Relaxed structures from a DFT study of interstitial B at the Σ3 (112)[1-10] symmetric tilt grain boundary in CsCl-type RuAl

They can include metastable forms and reference structures, such as a clean host or a free molecule. Learned potentials proposed many of the starting structures, and made any amorphous part.

A periodic cell (Al88BRu88), relaxed in r2SCAN with the first 24 atoms held:
177
Lattice="8.4373 5.1668 0 -8.4373 5.1668 0 0 0 27.0687" pbc="T T T"
Al 1.055 0.953 0
Ru -3.164 3.517 0
Ru 1.055 3.517 0
Ru 5.273 3.517 0
Al -3.164 6.119 0
Al 1.055 6.119 0
Al 5.273 6.119 0
Ru 1.055 8.684 0
Ru -5.273 5.135 1.256
Ru -1.054 5.135 1.256
Ru 3.164 5.135 1.256
Ru 7.382 5.135 1.256
Al -1.054 2.572 1.362
Al 3.164 2.572 1.362
Al -1.055 7.739 1.362
Al 3.164 7.739 1.362
Al -1.054 2.572 25.707
Al 3.164 2.572 25.707
Al -1.055 7.739 25.707
Al 3.164 7.739 25.707
Ru -5.273 5.135 25.813
Ru -1.054 5.135 25.813
Ru 3.164 5.135 25.813
Ru 7.382 5.135 25.813
Ru 1.053 6.846 2.449
Ru 1.053 1.68 2.45
Al -3.165 4.268 2.51
Al 1.053 4.268 2.511
Al 5.271 4.268 2.51
Ru -3.166 6.847 2.451
Ru 5.272 6.847 2.451
Al 1.053 9.435 2.508
Al -1.057 0.879 3.737
Ru -5.275 3.456 3.728
Ru -1.056 3.456 3.731
Ru 3.163 3.456 3.731
Al -5.274 6.045 3.737
Al -1.056 6.045 3.737
Al 3.162 6.045 3.737
Ru -1.057 8.623 3.727
Al -3.167 2.574 4.909
Al 1.053 2.572 4.908
Ru -7.384 5.163 4.913
Ru -3.164 5.165 4.918
Ru 1.054 5.163 4.92
Ru 5.271 5.165 4.918
Al -3.164 7.74 4.909
Al 1.053 7.737 4.899
Al -1.058 9.495 6.15
Ru -1.057 1.746 6.154
Al -5.271 4.328 6.15
Al -1.056 4.33 6.158
Al 3.164 4.33 6.158
Ru -5.274 6.912 6.154
Ru -1.054 6.91 6.155
Ru 3.16 6.91 6.155
Al 1.053 0.849 7.332
Ru -3.165 3.438 7.349
Ru 1.055 3.438 7.346
Ru 5.275 3.438 7.349
Al -3.162 6.022 7.344
Al 5.27 6.022 7.344
Ru 1.054 8.597 7.329
Al 1.054 6.017 7.351
Al -1.057 2.611 8.593
Al 3.167 2.612 8.594
Ru -5.27 5.185 8.572
Ru -1.059 5.185 8.588
Ru 3.168 5.186 8.588
Ru 7.378 5.185 8.571
Al -1.052 7.774 8.596
Al 3.162 7.775 8.596
Ru 1.055 1.72 9.746
Al 1.055 9.45 9.704
Al -3.172 4.308 9.766
Al 1.055 4.318 9.76
Al 5.283 4.308 9.766
Ru -3.162 6.893 9.774
Ru 1.056 6.891 9.779
Ru 5.273 6.894 9.774
Al -1.07 0.919 10.979
Al -5.256 6.087 10.981
Al -1.062 6.083 11.009
Al 3.174 6.084 11.009
Ru -5.262 3.495 11.057
Ru -1.08 3.514 11.056
Ru 3.191 3.515 11.055
Ru -1.065 8.661 11.056
Al 1.056 2.741 12.015
Ru -7.383 5.142 12.109
Al -3.165 2.593 12.162
Al -3.162 7.761 12.162
Al 1.055 7.759 12.17
Ru -3.184 5.201 12.273
Ru 1.055 5.24 12.265
Ru 5.295 5.202 12.273
B 1.054 1.333 13.534
Ru -0.995 1.651 13.534
Al -5.317 4.222 13.533
Al -1.056 4.247 13.533
Al 3.166 4.248 13.533
Ru -5.335 6.82 13.534
Ru -1.065 6.836 13.534
Ru 3.172 6.838 13.534
Al -1.011 9.387 13.533
Ru -3.185 5.204 14.793
Ru 1.054 5.243 14.801
Ru 5.293 5.204 14.794
Al -3.165 2.596 14.904
Al -3.161 7.763 14.904
Al 1.055 7.761 14.896
Al 1.056 2.743 15.05
Ru -7.384 5.144 14.959
Ru -5.261 3.498 16.009
Ru -1.079 3.516 16.011
Ru 3.191 3.517 16.01
Ru -1.064 8.664 16.009
Al -1.071 0.921 16.088
Al -5.257 6.089 16.087
Al -1.063 6.085 16.059
Al 3.172 6.085 16.059
Ru 1.054 1.722 17.32
Al -3.171 4.31 17.301
Al 1.056 4.32 17.307
Al 5.284 4.31 17.301
Ru -3.163 6.896 17.292
Ru 1.055 6.893 17.288
Ru 5.272 6.896 17.292
Al 1.056 9.452 17.364
Al -1.059 2.613 18.474
Al 3.166 2.614 18.474
Ru -5.269 5.187 18.495
Ru -1.058 5.187 18.479
Ru 3.169 5.187 18.479
Ru 7.38 5.187 18.496
Al -1.053 7.776 18.471
Al 3.161 7.776 18.472
Al 1.055 0.85 19.736
Ru -3.167 3.439 19.718
Ru 1.053 3.439 19.721
Ru 5.274 3.439 19.718
Al -3.161 6.022 19.723
Al 1.055 6.018 19.716
Al 5.271 6.023 19.723
Ru 1.053 8.598 19.739
Ru -1.056 1.746 20.914
Al -5.273 4.329 20.918
Al -1.057 4.331 20.909
Al 3.163 4.331 20.909
Ru -5.272 6.913 20.914
Ru -1.053 6.911 20.913
Ru 3.162 6.911 20.914
Al -1.059 9.496 20.918
Ru 1.053 5.163 22.149
Al -3.166 2.574 22.159
Al 1.054 2.572 22.161
Ru -7.385 5.163 22.155
Ru -3.165 5.165 22.15
Ru 5.27 5.164 22.15
Al -3.163 7.74 22.159
Al 1.054 7.736 22.169
Al -1.058 0.878 23.331
Ru -5.274 3.455 23.341
Ru -1.055 3.455 23.338
Ru 3.163 3.455 23.338
Al -5.276 6.045 23.331
Al -1.057 6.045 23.331
Al 3.161 6.044 23.331
Ru -1.056 8.622 23.342
Ru 1.053 1.679 24.619
Al -3.164 4.268 24.558
Al 1.054 4.268 24.557
Al 5.272 4.268 24.558
Ru -3.166 6.846 24.619
Ru 1.053 6.846 24.621
Ru 5.272 6.846 24.619
Al 1.054 9.434 24.56

A periodic cell (Al88BRu88), relaxed in r2SCAN with the first 24 atoms held:
177
Lattice="8.4373 5.1668 0 -8.4373 5.1668 0 0 0 27.0687" pbc="T T T"
Al 1.055 0.953 0
Ru -3.164 3.517 0
Ru 1.055 3.517 0
Ru 5.273 3.517 0
Al -3.164 6.119 0
Al 1.055 6.119 0
Al 5.273 6.119 0
Ru 1.055 8.684 0
Ru -5.273 5.135 1.256
Ru -1.054 5.135 1.256
Ru 3.164 5.135 1.256
Ru 7.382 5.135 1.256
Al -1.054 2.572 1.362
Al 3.164 2.572 1.362
Al -1.055 7.739 1.362
Al 3.164 7.739 1.362
Al -1.054 2.572 25.707
Al 3.164 2.572 25.707
Al -1.055 7.739 25.707
Al 3.164 7.739 25.707
Ru -5.273 5.135 25.813
Ru -1.054 5.135 25.813
Ru 3.164 5.135 25.813
Ru 7.382 5.135 25.813
Ru 1.053 1.692 2.449
Ru -3.164 6.859 2.449
Ru 1.053 6.858 2.449
Ru 5.272 6.858 2.45
Al -3.164 4.28 2.507
Al 1.053 4.28 2.511
Al 5.272 4.281 2.511
Al 1.052 9.446 2.507
Al -1.059 0.896 3.734
Ru -5.275 3.469 3.718
Ru -1.057 3.473 3.727
Ru 3.163 3.473 3.73
Al -5.275 6.061 3.728
Al -1.054 6.062 3.735
Al 3.162 6.06 3.735
Ru -1.056 8.64 3.728
Al -3.167 2.599 4.908
Al 1.051 2.6 4.907
Ru -7.386 5.191 4.908
Ru -3.163 5.191 4.909
Ru 1.054 5.19 4.921
Ru 5.272 5.189 4.921
Al -3.162 7.766 4.908
Al 1.056 7.766 4.908
Al -5.274 4.349 6.118
Ru -5.274 6.939 6.137
Ru 3.163 6.934 6.15
Ru -1.061 1.776 6.15
Al -1.062 4.362 6.152
Al 3.164 4.358 6.16
Ru -1.05 6.942 6.151
Al -1.048 9.529 6.152
Al 1.048 0.897 7.327
Ru -3.173 3.482 7.345
Ru 1.041 3.485 7.345
Ru 5.288 3.486 7.345
Al -3.158 6.064 7.328
Ru 1.064 8.648 7.345
Al 1.058 6.065 7.358
Al 5.271 6.066 7.357
Al 3.165 2.684 8.533
Ru -5.273 5.208 8.518
Al -1.091 2.663 8.585
Ru -1.054 5.232 8.582
Ru 3.165 5.231 8.593
Ru 7.383 5.233 8.582
Al -1.017 7.83 8.586
Al 3.165 7.808 8.581
Ru 1.006 1.807 9.739
Ru -3.113 6.974 9.74
Al -3.162 4.363 9.76
Al 1.044 4.372 9.779
Al 5.288 4.371 9.779
Ru 1.073 6.951 9.8
Ru 5.257 6.951 9.8
Al 1.055 9.529 9.76
Al -5.272 6.348 10.677
Al -1.061 0.951 10.997
Al -1.044 6.118 10.996
Al 3.166 6.121 11.017
Ru -5.273 3.549 11.1
Ru -1.067 3.539 11.069
Ru 3.166 3.593 11.062
Ru -1.04 8.706 11.069
Al -3.151 2.632 12.197
Al 1.048 2.657 12.155
Ru -7.327 5.256 12.215
Ru -3.217 5.257 12.213
Al -3.155 7.825 12.156
Al 1.042 7.797 12.198
B -5.271 5.181 12.291
Ru 1.047 5.247 12.292
Ru 5.282 5.248 12.292
Ru -1.034 1.642 13.525
Al -1.089 4.217 13.537
Al 3.163 4.2 13.549
Ru -5.273 6.79 13.541
Ru -1.078 6.809 13.525
Al -1.022 9.384 13.538
Ru 3.163 6.755 13.559
Al -5.275 4.005 13.903
Ru -7.402 5.135 14.845
Ru -3.147 5.136 14.846
Ru 1.04 5.143 14.806
Ru 5.285 5.144 14.807
Al -3.149 2.529 14.939
Al 1.064 2.53 14.9
Al -3.171 7.697 14.9
Al 1.04 7.695 14.939
Ru -1.034 3.44 16.004
Ru 3.165 3.436 16.003
Ru -1.073 8.607 16.004
Al -1.052 0.856 16.058
Al -5.273 5.996 16.064
Al -1.059 6.023 16.058
Al 3.163 5.985 16.07
Ru -5.273 3.376 16.161
Ru 1.06 1.669 17.289
Al 1.061 4.242 17.297
Al 5.271 4.242 17.298
Al -3.138 4.251 17.3
Ru -3.17 6.835 17.289
Ru 1.05 6.827 17.306
Ru 5.277 6.827 17.305
Al 1.031 9.418 17.301
Al -1.048 2.559 18.466
Al 3.163 2.551 18.47
Ru -5.273 5.125 18.49
Ru -1.047 5.136 18.485
Ru 3.165 5.123 18.489
Ru 7.376 5.136 18.485
Al -1.063 7.726 18.466
Al 3.163 7.696 18.542
Al 1.054 0.813 19.718
Ru -3.157 3.398 19.721
Ru 1.055 3.396 19.718
Ru 5.27 3.396 19.719
Al -3.162 5.979 19.717
Al 1.058 5.978 19.73
Al 5.27 5.978 19.73
Ru 1.044 8.565 19.722
Ru -1.054 1.71 20.912
Al -5.275 4.288 20.914
Al -1.053 4.296 20.913
Al 3.162 4.29 20.916
Ru -5.273 6.873 20.913
Ru -1.056 6.877 20.911
Ru 3.163 6.867 20.937
Al -1.061 9.463 20.913
Ru -7.385 5.138 22.148
Ru -3.166 5.138 22.147
Al -3.162 2.548 22.16
Al 1.055 2.546 22.159
Ru 1.052 5.137 22.154
Ru 5.271 5.137 22.154
Al -3.165 7.713 22.16
Al 1.051 7.714 22.161
Al -1.057 0.859 23.331
Ru -5.274 3.436 23.339
Ru -1.055 3.437 23.338
Ru 3.163 3.435 23.339
Al -5.276 6.025 23.331
Al -1.058 6.026 23.331
Al 3.161 6.022 23.344
Ru -1.056 8.604 23.338
Ru 1.053 1.668 24.618
Al -3.164 4.256 24.557
Al 1.054 4.255 24.559
Al 5.272 4.255 24.559
Ru -3.166 6.834 24.618
Ru 1.051 6.836 24.619
Ru 5.273 6.835 24.619
Al 1.054 9.423 24.558

A periodic cell (Al88BRu88), relaxed in r2SCAN with the first 24 atoms held:
177
Lattice="8.4373 5.1668 0 -8.4373 5.1668 0 0 0 27.0687" pbc="T T T"
Al 1.055 0.953 0
Ru -3.164 3.517 0
Ru 1.055 3.517 0
Ru 5.273 3.517 0
Al -3.164 6.119 0
Al 1.055 6.119 0
Al 5.273 6.119 0
Ru 1.055 8.684 0
Ru -5.273 5.135 1.256
Ru -1.054 5.135 1.256
Ru 3.164 5.135 1.256
Ru 7.382 5.135 1.256
Al -1.054 2.572 1.362
Al 3.164 2.572 1.362
Al -1.055 7.739 1.362
Al 3.164 7.739 1.362
Al -1.054 2.572 25.707
Al 3.164 2.572 25.707
Al -1.055 7.739 25.707
Al 3.164 7.739 25.707
Ru -5.273 5.135 25.813
Ru -1.054 5.135 25.813
Ru 3.164 5.135 25.813
Ru 7.382 5.135 25.813
Ru 1.053 1.68 2.453
Al -3.165 4.269 2.513
Al 1.054 4.268 2.512
Al 5.272 4.269 2.512
Ru -3.165 6.847 2.452
Ru 1.053 6.845 2.452
Ru 5.271 6.847 2.452
Al 1.053 9.433 2.507
Al -1.058 0.877 3.736
Ru -5.275 3.456 3.732
Ru -1.056 3.456 3.732
Ru 3.163 3.456 3.733
Al -5.273 6.046 3.739
Al -1.056 6.045 3.741
Al 3.162 6.046 3.74
Ru -1.056 8.621 3.73
Al -3.168 2.574 4.909
Al 1.053 2.573 4.911
Ru -7.382 5.163 4.91
Ru -3.164 5.165 4.924
Ru 1.056 5.164 4.923
Ru 5.272 5.164 4.922
Al -3.164 7.74 4.912
Al 1.053 7.739 4.91
Ru -1.06 1.744 6.152
Al -5.276 4.332 6.161
Al -1.053 4.328 6.159
Al 3.167 4.33 6.163
Ru -5.271 6.914 6.159
Ru -1.055 6.91 6.161
Ru 3.162 6.913 6.161
Al -1.052 9.494 6.15
Al 1.05 0.842 7.317
Ru -3.167 3.441 7.349
Al 5.272 6.022 7.349
Ru 1.055 8.599 7.349
Ru 1.059 3.436 7.353
Ru 5.282 3.439 7.353
Al -3.165 6.023 7.355
Al 1.053 6.017 7.354
Al -1.061 2.606 8.587
Al 3.185 2.625 8.606
Ru -5.281 5.196 8.592
Ru -1.058 5.178 8.589
Ru 3.167 5.191 8.593
Ru 7.383 5.173 8.572
Al -1.046 7.764 8.607
Al 3.162 7.783 8.604
Ru 1.069 1.707 9.718
Al -3.181 4.313 9.769
Al 1.053 4.291 9.771
Al 5.267 4.296 9.775
Ru -3.163 6.891 9.79
Ru 1.069 6.87 9.792
Ru 5.272 6.9 9.772
Al 1.054 9.451 9.77
Al -1.019 0.915 10.947
Ru -1.098 3.508 11.049
Al -5.274 6.081 11.033
Al -1.05 6.076 11.005
Al 3.193 6.079 11.026
Ru -5.279 3.517 11.069
Ru 3.164 3.494 11.083
Ru -1.037 8.653 11.059
Al 0.926 2.48 12.015
Al -3.187 2.637 12.163
Ru 1.08 5.143 12.229
Ru 5.405 5.257 12.179
Al 1.072 7.748 12.172
Al -3.151 7.778 12.164
Ru -7.399 5.18 12.267
Ru -3.164 5.229 12.278
Ru -1.104 1.622 13.534
Ru 3.015 1.91 13.534
B 1.738 3.658 13.538
Al -1.028 4.206 13.534
Al -5.279 4.328 13.533
Al 3.598 4.473 13.53
Ru -1.015 6.805 13.534
Ru 3.185 6.924 13.534
Al -1.056 9.351 13.533
Ru 1.076 5.146 14.84
Ru -7.402 5.183 14.8
Ru -3.166 5.234 14.789
Al -3.187 2.642 14.903
Ru 5.402 5.261 14.885
Al -3.151 7.783 14.902
Al 1.072 7.751 14.894
Al 0.923 2.48 15.054
Ru -5.279 3.52 15.996
Ru -1.1 3.511 16.018
Ru 3.162 3.497 15.981
Al -5.277 6.084 16.035
Al 3.191 6.082 16.041
Ru -1.037 8.656 16.006
Al -1.023 0.917 16.122
Al -1.052 6.079 16.063
Ru 1.067 1.709 17.35
Al -3.182 4.317 17.298
Al 1.052 4.294 17.297
Al 5.267 4.3 17.29
Ru -3.165 6.895 17.276
Ru 1.068 6.874 17.273
Ru 5.271 6.903 17.295
Al 1.054 9.454 17.298
Al -1.064 2.608 18.481
Al 3.183 2.628 18.461
Ru -5.28 5.198 18.475
Ru -1.058 5.181 18.479
Ru 3.167 5.193 18.474
Ru 7.383 5.175 18.496
Al -1.048 7.766 18.46
Al 3.16 7.786 18.463
Ru -3.169 3.443 19.718
Ru 1.057 3.438 19.715
Ru 5.28 3.441 19.713
Al -3.165 6.025 19.712
Al 1.053 6.018 19.713
Al 5.272 6.023 19.718
Ru 1.053 8.6 19.718
Al 1.05 0.843 19.751
Ru -1.059 1.746 20.917
Al -5.277 4.333 20.908
Al -1.055 4.33 20.909
Al 3.165 4.332 20.905
Ru -5.271 6.915 20.91
Ru -1.054 6.912 20.908
Ru 3.162 6.914 20.907
Al -1.054 9.496 20.918
Ru -3.165 5.166 22.145
Ru 1.054 5.164 22.145
Ru 5.27 5.165 22.147
Al -3.167 2.574 22.159
Al 1.054 2.574 22.157
Ru -7.384 5.163 22.158
Al -3.163 7.741 22.156
Al 1.053 7.739 22.159
Al -1.059 0.878 23.332
Ru -5.275 3.456 23.337
Ru -1.056 3.457 23.337
Ru 3.164 3.456 23.336
Al -5.274 6.046 23.329
Al -1.057 6.045 23.328
Al 3.161 6.046 23.328
Ru -1.056 8.622 23.34
Ru 1.053 1.68 24.617
Al -3.165 4.269 24.556
Al 1.055 4.268 24.555
Al 5.272 4.268 24.556
Ru -3.166 6.846 24.617
Ru 1.053 6.845 24.618
Ru 5.27 6.847 24.618
Al 1.054 9.433 24.561

A periodic cell (Al88BRu88), relaxed in r2SCAN with the first 24 atoms held:
177
Lattice="8.4373 5.1668 0 -8.4373 5.1668 0 0 0 27.0687" pbc="T T T"
Al 1.055 0.953 0
Ru -3.164 3.517 0
Ru 1.055 3.517 0
Ru 5.273 3.517 0
Al -3.164 6.119 0
Al 1.055 6.119 0
Al 5.273 6.119 0
Ru 1.055 8.684 0
Ru -5.273 5.135 1.256
Ru -1.054 5.135 1.256
Ru 3.164 5.135 1.256
Ru 7.382 5.135 1.256
Al -1.054 2.572 1.362
Al 3.164 2.572 1.362
Al -1.055 7.739 1.362
Al 3.164 7.739 1.362
Al -1.054 2.572 25.707
Al 3.164 2.572 25.707
Al -1.055 7.739 25.707
Al 3.164 7.739 25.707
Ru -5.273 5.135 25.813
Ru -1.054 5.135 25.813
Ru 3.164 5.135 25.813
Ru 7.382 5.135 25.813
Ru 1.053 6.845 2.443
Ru 1.053 1.682 2.451
Al -3.163 4.271 2.51
Al 1.053 4.268 2.514
Al 5.27 4.271 2.51
Ru -3.165 6.849 2.452
Ru 5.271 6.849 2.451
Al 1.053 9.436 2.505
Al -1.06 0.882 3.737
Ru -5.272 3.459 3.723
Ru -1.057 3.458 3.735
Ru 3.163 3.458 3.735
Al -5.273 6.048 3.738
Al -1.055 6.046 3.738
Al 3.159 6.047 3.738
Ru -1.059 8.625 3.722
Al -3.172 2.579 4.915
Al 1.053 2.574 4.911
Ru -7.385 5.165 4.907
Ru -3.159 5.169 4.918
Ru 1.053 5.162 4.927
Ru 5.266 5.169 4.917
Al -3.158 7.746 4.916
Al 1.053 7.733 4.872
Al -5.266 4.335 6.14
Al -1.066 9.501 6.139
Ru -1.067 1.751 6.154
Al -1.058 4.334 6.171
Al 3.165 4.335 6.171
Ru -5.263 6.918 6.154
Ru -1.043 6.914 6.155
Ru 3.151 6.914 6.155
Al 1.055 0.888 7.3
Ru 1.054 3.448 7.35
Al -3.131 6.04 7.343
Al 5.239 6.04 7.343
Ru 1.053 8.587 7.282
Ru -3.17 3.45 7.361
Ru 5.277 3.451 7.362
Al 1.055 6.022 7.373
Al -1.072 2.62 8.601
Al 3.181 2.619 8.602
Ru -5.215 5.205 8.558
Ru -1.045 5.195 8.613
Ru 3.154 5.195 8.613
Ru 7.323 5.204 8.557
Al -1.047 7.779 8.594
Al 3.155 7.78 8.594
Al 1.055 9.683 9.431
Ru 1.055 1.768 9.763
Al -3.157 4.292 9.797
Al 1.055 4.308 9.751
Al 5.267 4.292 9.798
Ru -3.141 6.888 9.801
Ru 5.249 6.888 9.8
Ru 1.054 6.945 9.875
Al -1.064 0.896 10.99
Al -5.264 6.065 10.991
Ru -5.338 3.459 11.103
Ru -1.056 3.463 11.08
Ru 3.165 3.466 11.08
Al -1.068 6.019 11.057
Al 3.177 6.022 11.056
Ru -0.991 8.622 11.104
B 1.055 8.626 11.124
Al 1.053 2.485 12.161
Al -3.159 2.564 12.186
Ru -7.383 5.142 12.232
Al -3.172 7.731 12.187
Ru 1.054 4.975 12.252
Ru -3.195 5.162 12.284
Ru 5.302 5.163 12.285
Al 1.051 7.298 12.61
Ru -1.042 1.608 13.538
Ru -5.293 6.777 13.538
Al -5.285 4.184 13.582
Al -1.087 4.184 13.557
Al 3.193 4.185 13.558
Ru -1.14 6.778 13.597
Ru 3.242 6.779 13.597
Al -1.048 9.349 13.583
Ru -7.385 5.185 14.818
Ru -3.186 5.18 14.828
Ru 1.052 5.216 14.792
Ru 5.289 5.18 14.829
Al -3.144 2.586 14.921
Al 1.054 2.602 14.887
Al -3.186 7.752 14.922
Al 1.055 7.783 15.067
Ru -5.247 3.472 16.041
Ru -1.049 3.47 16.006
Ru 3.158 3.47 16.006
Ru -1.081 8.638 16.041
Al -1.047 0.886 16.07
Al -1.055 6.044 16.09
Al 3.161 6.045 16.09
Al -5.285 6.053 16.07
Ru 1.053 1.712 17.283
Al -3.149 4.282 17.309
Al 1.055 4.287 17.275
Al 5.26 4.282 17.31
Ru -3.172 6.867 17.295
Ru 1.053 6.862 17.338
Ru 5.278 6.867 17.295
Al 1.055 9.461 17.299
Al -1.054 2.587 18.471
Al 3.16 2.587 18.471
Ru -5.272 5.164 18.487
Ru -1.049 5.162 18.49
Ru 3.158 5.161 18.49
Ru 7.381 5.164 18.488
Al -1.066 7.754 18.488
Al 3.172 7.753 18.488
Al 1.055 0.84 19.715
Ru -3.162 3.422 19.724
Ru 1.052 3.423 19.712
Ru 5.267 3.421 19.724
Al -3.162 6.003 19.723
Al 1.055 6 19.746
Al 5.271 6.004 19.722
Ru 1.052 8.591 19.721
Ru -1.055 1.729 20.913
Al -5.275 4.314 20.914
Al -1.054 4.313 20.916
Al 3.158 4.313 20.916
Ru -5.274 6.896 20.913
Ru -1.057 6.896 20.92
Ru 3.165 6.896 20.921
Al -1.058 9.481 20.914
Ru -7.385 5.155 22.149
Al -3.163 2.562 22.162
Al 1.054 2.564 22.155
Ru -3.166 5.153 22.15
Ru 1.052 5.153 22.158
Ru 5.271 5.153 22.15
Al -3.166 7.729 22.162
Al 1.054 7.73 22.16
Al -1.058 0.87 23.331
Ru -5.274 3.448 23.34
Ru -1.055 3.447 23.34
Ru 3.162 3.447 23.34
Al -5.277 6.037 23.331
Al -1.059 6.037 23.334
Al 3.162 6.037 23.335
Ru -1.055 8.615 23.34
Ru 1.053 1.675 24.618
Al -3.164 4.263 24.558
Al 1.054 4.262 24.561
Al 5.272 4.263 24.558
Ru -3.166 6.841 24.62
Ru 1.053 6.842 24.619
Ru 5.272 6.842 24.62
Al 1.054 9.431 24.558

A periodic cell (Al88BRu88), relaxed in r2SCAN with the first 24 atoms held:
177
Lattice="8.4373 5.1668 0 -8.4373 5.1668 0 0 0 27.0687" pbc="T T T"
Al 1.055 0.953 0
Ru -3.164 3.517 0
Ru 1.055 3.517 0
Ru 5.273 3.517 0
Al -3.164 6.119 0
Al 1.055 6.119 0
Al 5.273 6.119 0
Ru 1.055 8.684 0
Ru -5.273 5.135 1.256
Ru -1.054 5.135 1.256
Ru 3.164 5.135 1.256
Ru 7.382 5.135 1.256
Al -1.054 2.572 1.362
Al 3.164 2.572 1.362
Al -1.055 7.739 1.362
Al 3.164 7.739 1.362
Al -1.054 2.572 25.707
Al 3.164 2.572 25.707
Al -1.055 7.739 25.707
Al 3.164 7.739 25.707
Ru -5.273 5.135 25.813
Ru -1.054 5.135 25.813
Ru 3.164 5.135 25.813
Ru 7.382 5.135 25.813
Ru 1.049 1.685 2.446
Ru -3.162 6.852 2.446
Al -3.168 4.271 2.511
Al 1.05 4.274 2.51
Al 5.274 4.274 2.511
Ru 1.053 6.85 2.454
Ru 5.271 6.85 2.454
Al 1.056 9.438 2.511
Al -1.052 0.885 3.74
Ru -5.274 3.453 3.735
Ru -1.061 3.462 3.729
Ru 3.162 3.46 3.715
Al -5.275 6.036 3.697
Al 3.162 6.049 3.743
Al -1.062 6.052 3.739
Ru -1.05 8.628 3.729
Al -3.165 2.583 4.926
Al 1.046 2.584 4.894
Ru -7.374 5.172 4.917
Ru -3.174 5.172 4.918
Ru 1.042 5.177 4.919
Ru 5.284 5.177 4.919
Al 1.054 7.75 4.926
Al -3.158 7.751 4.894
Al 3.164 4.367 6.104
Ru -5.275 6.89 6.076
Ru -1.051 1.756 6.162
Al -5.274 4.327 6.168
Al -1.093 4.349 6.153
Ru -1.06 6.922 6.162
Ru 3.164 6.922 6.168
Al -1.017 9.516 6.153
Al 1.059 0.868 7.344
Ru 0.992 3.47 7.32
Ru 5.336 3.471 7.321
Al -3.169 6.035 7.344
Ru -3.177 3.453 7.381
Al 1.035 6.04 7.357
Al 5.294 6.041 7.357
Ru 1.068 8.62 7.381
Al 3.164 2.846 8.216
Al -1.062 2.595 8.619
Ru -1.082 5.179 8.612
Ru 3.164 5.238 8.587
Ru 7.411 5.179 8.612
Al -1.045 7.761 8.619
Al 3.164 7.782 8.619
Ru -5.274 5.216 8.654
Ru 1.128 1.702 9.81
Al -3.157 4.256 9.827
Al 1.05 4.288 9.767
Al 5.282 4.29 9.767
B -5.274 6.889 9.844
Ru -3.238 6.871 9.81
Ru 1.055 6.857 9.806
Ru 5.274 6.859 9.805
Al 1.05 9.421 9.827
Al -1.064 0.862 11.036
Al -1.046 6.029 11.034
Al 3.164 5.985 11.037
Ru -5.272 3.356 11.111
Ru -1.028 3.446 11.09
Ru 3.165 3.385 11.062
Ru -1.079 8.612 11.09
Al -5.272 5.734 11.45
Al -3.141 2.519 12.195
Al 1.05 2.521 12.222
Al -3.16 7.688 12.223
Al 1.031 7.686 12.195
Ru -7.458 5.109 12.337
Ru -3.09 5.108 12.338
Ru 1.065 5.125 12.277
Ru 5.26 5.125 12.277
Ru -1.062 1.61 13.566
Al -5.276 4.159 13.596
Al -1.015 4.169 13.582
Al 3.162 4.186 13.559
Ru -1.053 6.777 13.565
Ru 3.161 6.775 13.566
Al -1.097 9.337 13.581
Ru -5.276 6.804 13.65
Ru -7.396 5.185 14.85
Ru -3.156 5.185 14.849
Ru 1.068 5.194 14.817
Ru 5.255 5.194 14.817
Al -3.163 2.588 14.921
Al 1.052 2.59 14.937
Al -3.161 7.757 14.936
Al 1.054 7.755 14.921
Ru -5.273 3.471 16.027
Ru -1.055 3.467 16.026
Ru 3.165 3.484 16.032
Ru -1.053 8.633 16.025
Al -1.066 0.881 16.082
Al -5.275 6.048 16.116
Al -1.046 6.047 16.081
Al 3.163 6.059 16.088
Ru 1.047 1.705 17.305
Al -3.162 4.281 17.313
Al 1.054 4.287 17.301
Al 5.277 4.287 17.301
Ru -3.159 6.872 17.305
Ru 1.054 6.873 17.3
Ru 5.272 6.873 17.3
Al 1.056 9.448 17.313
Al -1.059 2.588 18.484
Al 3.162 2.586 18.481
Ru -5.273 5.16 18.5
Ru -1.053 5.164 18.491
Ru 3.164 5.163 18.493
Ru 7.382 5.164 18.491
Al -1.054 7.755 18.483
Al 3.162 7.752 18.484
Al 1.054 0.838 19.729
Ru -3.166 3.422 19.727
Ru 1.053 3.423 19.723
Ru 5.271 3.423 19.722
Al -3.163 6.004 19.729
Al 1.055 6.005 19.726
Al 5.274 6.005 19.726
Ru 1.053 8.589 19.727
Ru -1.055 1.73 20.919
Al -5.276 4.313 20.922
Al -1.056 4.315 20.916
Al 3.162 4.314 20.917
Ru -5.273 6.896 20.919
Ru -1.055 6.897 20.919
Ru 3.164 6.895 20.92
Al -1.057 9.482 20.916
Al -3.164 2.562 22.163
Al 1.054 2.563 22.162
Ru -7.385 5.154 22.154
Ru -3.166 5.154 22.154
Ru 1.052 5.154 22.152
Ru 5.271 5.154 22.153
Al -3.164 7.73 22.161
Al 1.055 7.729 22.163
Al -1.058 0.87 23.334
Ru -5.274 3.447 23.342
Ru -1.055 3.448 23.341
Ru 3.163 3.448 23.341
Al -5.276 6.037 23.335
Al -1.057 6.037 23.334
Al 3.161 6.037 23.334
Ru -1.055 8.615 23.341
Ru 1.052 1.675 24.62
Al -3.165 4.263 24.56
Al 1.054 4.263 24.559
Al 5.273 4.263 24.559
Ru -3.166 6.842 24.62
Ru 1.053 6.842 24.62
Ru 5.272 6.841 24.62
Al 1.054 9.43 24.56
